Relaxed structures from a DFT study of an adlayer of CH2CHCH2 on Mo(110)

They can include metastable forms and reference structures, such as a clean host or a free molecule. Learned potentials proposed many of the starting structures, and made any amorphous part.

A slab (C24H40Mo64), relaxed in rev-vdW-DF2 with the first 32 atoms held:
128
Lattice="10.9074 0 0 -3.6358 10.2836 0 0 0 25" pbc="T T F"
Mo 0 0 6
Mo 2.727 0 6
Mo 5.454 0 6
Mo 8.181 0 6
Mo -0.909 2.571 6
Mo 1.818 2.571 6
Mo 4.545 2.571 6
Mo 7.272 2.571 6
Mo -1.818 5.142 6
Mo 0.909 5.142 6
Mo 3.636 5.142 6
Mo 6.363 5.142 6
Mo -2.727 7.713 6
Mo 0 7.713 6
Mo 2.727 7.713 6
Mo 5.454 7.713 6
Mo 0.909 1.285 8.226
Mo 3.636 1.285 8.226
Mo 6.363 1.285 8.226
Mo 9.089 1.285 8.226
Mo 0 3.856 8.226
Mo 2.727 3.856 8.226
Mo 5.454 3.856 8.226
Mo 8.181 3.856 8.226
Mo -0.909 6.427 8.226
Mo 1.818 6.427 8.226
Mo 4.545 6.427 8.226
Mo 7.272 6.427 8.226
Mo -1.818 8.998 8.226
Mo 0.909 8.998 8.226
Mo 3.636 8.998 8.226
Mo 6.363 8.998 8.226
Mo 8.166 0.003 10.438
Mo 4.53 2.574 10.438
Mo 7.27 2.567 10.447
Mo 0.895 5.145 10.438
Mo 3.634 5.138 10.447
Mo -0.002 7.709 10.447
Mo 8.166 7.716 10.438
Mo 7.27 10.28 10.447
Mo 2.729 0.007 10.472
Mo -0.907 2.579 10.472
Mo 1.792 2.568 10.468
Mo 6.365 5.149 10.471
Mo 9.063 5.139 10.468
Mo 2.729 7.72 10.472
Mo 5.427 7.71 10.468
Mo 1.792 10.28 10.468
Mo 3.643 1.324 12.591
Mo 6.292 1.33 12.595
Mo 9.13 1.37 12.613
Mo 0.007 3.896 12.591
Mo 2.656 3.901 12.595
Mo 5.495 3.941 12.613
Mo -0.98 6.472 12.595
Mo 1.859 6.511 12.614
Mo 7.279 6.466 12.591
Mo 3.642 9.037 12.591
Mo 6.292 9.043 12.595
Mo -1.778 9.082 12.614
Mo 0.979 1.318 12.938
Mo 8.251 3.889 12.939
Mo 4.615 6.459 12.938
Mo 0.98 9.03 12.938
C 7.769 1.757 14.336
C 4.132 4.327 14.335
C 0.496 6.9 14.335
C -3.14 9.471 14.336
H 6.854 1.103 14.406
H 3.219 3.671 14.404
H -0.418 6.246 14.406
H 6.853 8.818 14.407
H 3.854 1.814 14.543
C 4.957 2.042 14.452
H 0.218 4.387 14.543
C 1.321 4.615 14.451
H 7.489 6.958 14.542
C -2.316 7.185 14.451
H 3.853 9.528 14.543
C 4.956 9.754 14.453
C 8.851 0.888 14.739
C 5.215 3.459 14.738
C 1.579 6.032 14.739
C -2.057 8.602 14.739
H 0.29 0.073 14.937
H 7.562 2.642 14.938
H 3.924 5.212 14.937
H 0.288 7.786 14.936
H 5.382 1.403 15.227
H 1.748 3.976 15.225
H -1.89 6.546 15.225
H 5.38 9.115 15.227
C 1.675 1.588 15.257
H 2.376 2.424 15.284
C 8.947 4.158 15.257
H -1.26 4.994 15.284
C 5.311 6.728 15.257
H 6.011 7.563 15.283
C 1.675 9.3 15.258
H 2.375 10.135 15.285
H 2.263 0.672 15.4
H 9.534 3.242 15.4
H 5.898 5.812 15.398
H 2.263 8.384 15.399
H 9.525 1.156 15.554
H 5.888 3.728 15.554
H 2.252 6.3 15.555
H -1.384 8.87 15.555
C 0.738 1.775 16.379
C 8.009 4.345 16.379
C 4.374 6.914 16.379
C 0.737 9.486 16.379
H 3.952 0.209 16.496
H 0.316 2.782 16.495
H 7.588 5.352 16.495
H 3.953 7.921 16.497
C 0.374 0.85 17.289
H 8.036 2.399 17.263
C 7.645 3.42 17.288
H 4.4 4.966 17.261
C 4.01 5.987 17.288
H 0.763 7.538 17.262
C 0.373 8.56 17.288
H -2.871 10.112 17.263
H -0.314 1.096 18.1
H 6.957 3.666 18.099
H 3.322 6.233 18.099
H -0.316 8.806 18.099
